Relaxed surfaces of CuInTe2 (I-42d)

Miller indices refer to the conventional cell with roughly a = 6.3 Å, c = 12.6 Å. A slab's termination, or an adsorbate's site, needn't be the most stable one. Unless it was free, the lattice is the bulk crystal's, which may come from another functional.

A (110) slab (6 Cu, 6 In and 12 Te atoms), relaxed in r2SCAN:
24
Lattice="7.6414 0 0 -2.5586 7.2003 0 0 0 25.6531" pbc="T T F"
Te 3.883 2.91 7.098
Te -1.34 6.205 7.166
In 3.543 0.358 7.927
Cu 6.057 3.8 7.953
Cu 2.718 3.42 9.333
Te 0.183 2.755 9.412
In 5.083 7.135 9.522
Te 2.501 6.032 9.692
Te 3.821 2.53 11.527
Cu 1.302 7.142 11.71
In -1.186 3.545 11.762
Te -1.165 6.373 11.872
Te 2.655 6.373 13.781
In 2.635 3.545 13.891
Cu -2.518 7.142 13.944
Te 0 2.53 14.126
Te -1.32 6.032 15.962
In 1.263 7.135 16.131
Te 4.003 2.755 16.241
Cu -1.103 3.42 16.32
In 7.364 0.358 17.726
Cu 2.236 3.8 17.7
Te 2.481 6.205 18.487
Te 0.063 2.91 18.555

A (101) slab (6 Cu, 6 In and 12 Te atoms), relaxed in r2SCAN with the first 11 atoms held:
24
Lattice="6.2321 0 0 -3.1161 6.9772 0 0 0 30.5586" pbc="T T F"
Te 1.558 6.192 12.236
Cu 3.116 4.194 12.746
Te 1.767 2.102 13.443
Cu 3.116 0.009 14.14
Te -1.558 4.988 14.65
In 0 2.802 15.534
Te 4.465 0.71 16.231
In 3.116 5.595 16.928
Te 1.558 3.409 17.813
Cu 3.116 1.411 18.322
Te -1.349 6.295 19.019
Te 1.35 4.783 7.496
Cu 3.072 6.308 8.246
Cu 2.704 3.286 8.952
Te 1.654 0.86 9.115
In 0.124 5.578 9.866
Te 4.508 3.548 10.672
In -0.006 1.394 11.355
Cu 0.085 4.271 19.776
Te 4.783 2.191 20.153
In 3.117 6.902 21.159
In 2.669 2.612 21.877
Te 1.256 4.964 21.966
Te 1.559 0.621 23.347

A (102) slab (10 Cu, 10 In and 20 Te atoms), relaxed in r2SCAN:
40
Lattice="6.2321 0 0 0 17.642 0 0 0 23.4575" pbc="T T F"
Te 1.569 4.52 7.138
Te 1.674 8.79 7.074
Te 1.452 12.988 7.134
Te 1.41 17.565 7.152
Cu 2.711 6.646 7.866
Cu 2.731 10.946 7.869
In 2.728 15.211 7.946
In 2.771 2.175 7.988
Te 4.812 11.21 9.304
In 0.182 8.87 9.371
Cu 0.253 13.233 9.41
Cu 0.182 17.574 9.447
In 0.063 4.54 9.541
Te 4.549 6.707 9.581
Te 4.985 15.402 9.561
Te 4.896 2.04 9.724
Te 1.634 0.099 11.599
In 3.264 11.04 11.619
Cu 3.19 2.168 11.672
Te 1.874 4.414 11.729
Te 1.471 13.235 11.729
Cu 3.19 6.66 11.786
In 3.264 15.431 11.839
Te 1.634 8.73 11.858
Te 4.896 6.788 13.734
Te 4.549 2.121 13.877
In 0.063 4.289 13.917
Te 4.985 11.068 13.897
Cu 0.182 8.897 14.01
Cu 0.253 13.237 14.048
In 0.182 17.601 14.087
Te 4.812 15.261 14.153
In 2.771 6.654 15.47
In 2.728 11.259 15.512
Cu 2.711 2.182 15.592
Cu 2.731 15.524 15.588
Te 1.569 4.309 16.319
Te 1.41 8.906 16.305
Te 1.452 13.483 16.323
Te 1.674 0.039 16.383

A (111) slab (10 Cu, 10 In and 20 Te atoms), relaxed in r2SCAN with the first 16 atoms held:
40
Lattice="8.8135 0 0 -4.4068 13.2402 0 0 0 24.349" pbc="T T F"
Te 2.055 5.931 10.287
Te 6.758 5.832 10.566
Cu 0 7.353 10.946
In 4.407 7.353 10.946
Te 4.555 2.254 11.326
Te -0.148 2.156 11.605
In 2.203 3.677 11.985
Cu 6.61 3.677 11.985
Te -2.351 11.818 12.364
Te 2.351 11.719 12.644
Cu 0 0 13.024
In 4.407 0 13.024
Te 0.148 8.141 13.403
Te 4.259 8.042 13.683
In -2.203 9.563 14.062
Cu 2.203 9.563 14.062
Te 4.175 3.347 7.197
Te 0.124 3.47 7.192
In 6.499 4.272 8.247
Te 2.087 13.173 8.241
Cu 2.196 4.38 8.316
Te -1.949 12.982 8.444
In 0.125 1.178 8.901
Cu 4.407 1.361 8.858
Te 4.56 9.558 9.242
Te -0.13 9.386 9.391
Cu -2.125 10.899 9.937
In 2.142 10.91 9.908
Cu 4.409 5.674 14.465
Te 6.374 4.156 14.561
In -0.166 5.665 14.577
Te 2.294 4.309 14.806
Te -0.136 0.837 15.501
Cu 2.135 1.849 15.487
Te 4.321 0.681 15.751
Cu -0.06 11.486 16.396
In 4.223 11.483 16.405
Te 1.955 10.004 16.651
Te -2.166 10.126 16.811
In 6.517 2.342 17.16
